Relaxed surfaces of UZr2C3 (Immm)

Miller indices refer to the conventional cell with roughly a = 3.4 Å, b = 4.8 Å, c = 10.2 Å. A slab's termination, or an adsorbate's site, needn't be the most stable one. Unless it was free, the lattice is the bulk crystal's, which may come from another functional.

A (103) slab (12 C, 4 U and 8 Zr atoms), relaxed in RPBE:
24
Lattice="4.8108 0 0 -2.4054 7.2504 0 0 0 22.7216" pbc="T T F"
U 0 0.029 7.648
C 2.405 0.026 7.759
C 0 2.319 7.752
C 2.405 4.91 7.845
Zr 2.405 2.413 7.911
Zr 0 4.775 7.903
C 0 4.835 10.136
C 2.405 7.219 10.072
Zr 2.405 0.015 10.184
Zr 0 2.372 10.17
C 2.405 2.411 10.151
U 2.405 4.845 10.172
Zr 0 0.004 12.537
U 2.405 2.424 12.55
C 2.405 0.05 12.649
C 0 2.434 12.585
Zr 0 4.897 12.552
C 2.405 4.858 12.57
Zr 0 2.494 14.818
Zr 2.405 4.856 14.81
C 2.405 2.359 14.876
C 0 4.95 14.97
C 2.405 7.243 14.963
U 0 7.241 15.073

A (103) slab with N added as an adsorbate (24 C, 1 N, 8 U and 16 Zr atoms), relaxed in RPBE with the first 24 atoms held:
49
Lattice="2.4054 7.2504 0 -9.6217 0 0 0 0 22.7216" pbc="T T F"
U -4.811 0.029 6.398
U 0 0.029 6.398
C -7.216 0.026 6.509
C -2.405 0.026 6.509
C -4.811 2.319 6.502
C 0 2.319 6.502
C -7.216 4.91 6.595
C -2.405 4.91 6.595
Zr -7.216 2.413 6.661
Zr -2.405 2.413 6.661
Zr -4.811 4.775 6.653
Zr 0 4.775 6.653
C -7.216 7.219 8.822
C -2.405 7.219 8.822
Zr -7.216 0.015 8.934
Zr -2.405 0.015 8.934
C -7.216 2.411 8.901
Zr -4.811 2.372 8.92
C -2.405 2.411 8.901
Zr 0 2.372 8.92
U -7.216 4.845 8.922
C -4.811 4.835 8.886
U -2.405 4.845 8.922
C 0 4.835 8.886
Zr -4.816 0.004 11.285
Zr -0.004 0.013 11.283
U -7.218 2.417 11.323
C -4.793 2.436 11.348
U -2.397 2.425 11.301
C -0.003 2.432 11.342
C -7.222 4.872 11.323
Zr -4.809 4.905 11.3
C -2.409 4.857 11.326
Zr -0.009 4.897 11.297
C -7.219 0.045 11.384
C -2.415 0.048 11.392
C -2.427 2.384 13.621
C -7.248 2.466 13.572
Zr -4.787 2.492 13.573
Zr 0 2.469 13.63
Zr -7.233 4.901 13.557
Zr -2.422 4.858 13.57
C -4.82 4.94 13.726
C -0.023 4.966 13.711
C -2.394 7.241 13.71
C 2.349 7.224 13.681
U -7.243 0.006 13.849
U -0.023 7.234 13.816
N -7.562 2.049 14.823

A (103) slab with N added as an adsorbate (24 C, 1 N, 8 U and 16 Zr atoms), relaxed in RPBE with the first 24 atoms held:
49
Lattice="2.4054 7.2504 0 -9.6217 0 0 0 0 22.7216" pbc="T T F"
U -4.811 0.029 6.398
U 0 0.029 6.398
C -7.216 0.026 6.509
C -2.405 0.026 6.509
C -4.811 2.319 6.502
C 0 2.319 6.502
C -7.216 4.91 6.595
C -2.405 4.91 6.595
Zr -7.216 2.413 6.661
Zr -2.405 2.413 6.661
Zr -4.811 4.775 6.653
Zr 0 4.775 6.653
C -7.216 7.219 8.822
C -2.405 7.219 8.822
Zr -7.216 0.015 8.934
Zr -2.405 0.015 8.934
C -7.216 2.411 8.901
Zr -4.811 2.372 8.92
C -2.405 2.411 8.901
Zr 0 2.372 8.92
U -7.216 4.845 8.922
C -4.811 4.835 8.886
U -2.405 4.845 8.922
C 0 4.835 8.886
U -7.213 2.422 11.313
C -4.812 2.419 11.342
U -2.409 2.411 11.303
C 0.001 2.446 11.341
C -7.213 4.836 11.287
C -2.408 4.848 11.313
Zr -4.809 4.884 11.303
Zr -0.003 4.888 11.289
Zr -7.214 7.24 11.306
Zr -2.407 7.247 11.293
C -7.208 0.05 11.411
C -2.413 0.046 11.41
C 0.001 0.008 13.509
C -2.405 2.331 13.632
Zr -4.808 2.471 13.579
Zr -0.004 2.547 13.573
Zr -7.207 4.816 13.621
Zr -2.412 4.843 13.552
C -7.215 2.347 13.655
C -4.791 4.912 13.699
C -0.019 4.901 13.688
C -2.403 7.216 13.72
U -4.817 7.206 13.848
U 0.007 7.203 13.842
N -7.215 6.857 14.791
